Relaxed point defects in MgZr3O (Cmcm)

Each is one defect in a periodic cell, named by the atoms that it adds and removes. Nearby atoms may have rearranged, and its site needn't be the most stable one. Unless it was free, the lattice is the bulk crystal's, which may come from another functional.

One Mg vacancy (Mg9O10Zr30), relaxed in r2SCAN:
49
Lattice="0 0 9.4354 -8.3044 -5.9046 0 8.3044 -5.9046 0" pbc="T T T"
O 0 -11.778 0.049
O -4.995 -5.894 0.01
O -1.676 -5.921 0.008
O 1.676 -5.921 0.008
O 4.995 -5.894 0.01
Zr 0 -4.455 0.246
Zr -3.318 -4.442 0.231
Zr 3.318 -4.442 0.231
Zr -1.66 -10.322 0.308
Zr 1.66 -10.322 0.308
Mg -3.349 -8.803 2.359
Mg 3.349 -8.803 2.359
Zr -4.979 -6.205 2.359
Zr -1.679 -6.217 2.359
Zr 1.679 -6.217 2.359
Zr 4.979 -6.205 2.359
Mg -1.672 -2.951 2.359
Mg 1.672 -2.951 2.359
Zr 0 -0.376 2.359
Zr -1.66 -10.322 4.41
Zr 1.66 -10.322 4.41
Zr 0 -4.455 4.471
Zr -3.318 -4.442 4.487
Zr 3.318 -4.442 4.487
O 0 -11.778 4.669
O -4.995 -5.894 4.707
O -1.676 -5.921 4.71
O 1.676 -5.921 4.71
O 4.995 -5.894 4.707
Zr 0 -7.388 4.858
Zr -1.658 -1.458 4.948
Zr 1.658 -1.458 4.948
Zr -3.334 -7.391 4.981
Zr 3.334 -7.391 4.981
Zr 0 -11.539 7.077
Mg -1.609 -8.889 7.077
Mg 1.609 -8.889 7.077
Zr -1.623 -5.655 7.077
Zr 1.623 -5.655 7.077
Zr -5.004 -5.582 7.077
Zr 5.004 -5.582 7.077
Mg -3.282 -2.98 7.077
Mg 0 -2.983 7.077
Mg 3.282 -2.98 7.077
Zr -3.334 -7.391 9.172
Zr 3.334 -7.391 9.172
Zr -1.658 -1.458 9.205
Zr 1.658 -1.458 9.205
Zr 0 -7.388 9.296
